Relaxed structures: Fm-3m Al(100) on F-43m AlAs(100)

4 cells of Al(100) on 2 of AlAs(100), with [01-1] along [001]; the film is strained by +0.7% and +0.7% in the plane and −0.7% along its normal. The learned potential PET-MAD placed the film on the substrate, for up to three pairs of terminations. DFT then relaxed up to 6 Å on each side of the interface, with the rest of the substrate held and the rest of the film rigid, and the same atoms of each slab alone.

The interface (Al38As14), relaxed in r2SCAN+rVV10:
52
Lattice="4.0073 4.0073 0 -4.0073 4.0073 0 0 0 43.2" pbc="T T F"
As -2.002 3.728 6.747
As 2.004 4.293 6.75
Al 2.007 2.007 6.926
Al -4.006 4.005 8.219
Al 0 4.005 8.219
As 0.015 2 9.669
As -0.015 6.009 9.669
Al -2.004 2.004 11.082
Al 2.004 2.004 11.082
As -2.004 4.007 12.499
As 2.004 4.007 12.499
Al 0 0 13.915
Al 0 4.007 13.915
As 0 2.004 15.332
As 0 6.011 15.332
Al -2.004 2.004 16.749
Al 2.004 2.004 16.749
As -2.004 4.007 18.166
As 2.004 4.007 18.166
Al 0 0.001 19.587
Al 0 4.009 19.563
As 0 2.024 20.985
As 0 5.993 20.985
Al -2.004 2.006 22.404
Al 2.003 2.006 22.404
As -2.252 4.01 23.805
As 2.249 4.01 23.806
Al -0.002 4.011 24.693
Al -2.153 4.012 26.399
Al 2.149 4.011 26.4
Al -0.002 2.094 26.592
Al -0.002 5.929 26.592
Al -0.002 0.004 28.489
Al -2.006 2.008 28.466
Al 2.002 2.008 28.466
Al -0.002 4.012 28.529
Al -1.994 4.012 30.54
Al 1.99 4.012 30.539
Al -0.002 1.995 30.585
Al -0.002 6.029 30.585
Al -0.002 0.005 32.574
Al -2.006 2.008 32.574
Al 2.002 2.008 32.574
Al -0.002 4.012 32.574
Al -0.002 2.007 34.575
Al -2.005 4.011 34.575
Al 2.002 4.011 34.575
Al -0.002 6.015 34.575
Al -0.001 0.002 36.593
Al -2.004 2.006 36.593
Al 2.003 2.006 36.593
Al -0.001 4.01 36.593

The strained slab of Fm-3m Al(100) alone (Al24), relaxed in r2SCAN+rVV10:
24
Lattice="4.0073 4.0073 0 -4.0073 4.0073 0 0 0 24" pbc="T T F"
Al -0.001 2.008 6.852
Al -2.005 4.012 6.852
Al 2.002 4.012 6.852
Al -0.001 6.016 6.852
Al -0.001 0.005 8.876
Al -2.005 2.008 8.876
Al 2.002 2.008 8.876
Al -0.001 4.012 8.876
Al -0.002 2.008 10.943
Al -2.006 4.011 10.943
Al 2.002 4.011 10.943
Al -0.002 6.015 10.943
Al -0.002 0.004 13.004
Al -2.006 2.008 13.004
Al 2.002 2.008 13.004
Al -0.002 4.012 13.004
Al -0.002 2.007 15.005
Al -2.005 4.011 15.005
Al 2.002 4.011 15.005
Al -0.002 6.014 15.005
Al -0.001 0.002 17.023
Al -2.004 2.006 17.023
Al 2.003 2.006 17.023
Al -0.001 4.009 17.023

The interface (Al38As14), relaxed in r2SCAN+rVV10:
52
Lattice="4.0073 4.0073 0 -4.0073 4.0073 0 0 0 44.8" pbc="T T F"
As -2.001 3.984 6.735
Al -3.483 4.006 8.527
Al -0.526 4.009 8.531
As 0.004 2.005 9.843
As 0 6.012 9.846
Al 2.004 2.027 11.274
Al 2.005 5.987 11.272
As -2.004 4.007 12.684
As 2.004 4.007 12.684
Al 0 0 14.101
Al 0 4.007 14.101
As 0 2.004 15.518
As 0 6.011 15.518
Al -2.004 2.004 16.934
Al 2.004 2.004 16.934
As -2.004 4.007 18.351
As 2.004 4.007 18.351
Al 0 0 19.768
Al 0 4.007 19.768
As -0.021 2.004 21.153
As 0.034 6.011 21.204
Al 1.976 2.005 22.535
Al -1.955 2.005 22.65
As 2.024 3.942 24.008
As -1.983 4.074 24.008
Al 0.036 4.34 25.414
Al 0.036 7.687 25.414
As -0.477 2.006 26.495
Al 0.998 6.014 27.36
Al 1.477 2.01 28.176
Al -0.637 4.038 28.169
Al 3.374 3.986 28.169
Al -2.598 3.99 30.047
Al 1.409 4.039 30.045
Al -0.62 2.01 30.106
Al -0.553 6.017 30.15
Al 1.43 2.011 32.112
Al -0.598 4 32.137
Al 3.409 4.029 32.136
Al 1.421 6.018 32.132
Al -0.579 2.011 34.152
Al -2.583 4.015 34.152
Al 1.425 4.015 34.152
Al -0.579 6.019 34.152
Al 1.425 2.01 36.153
Al -0.578 4.014 36.153
Al 3.429 4.014 36.153
Al 1.425 6.018 36.153
Al -0.578 2.009 38.171
Al -2.581 4.013 38.171
Al 1.426 4.013 38.171
Al -0.578 6.016 38.171
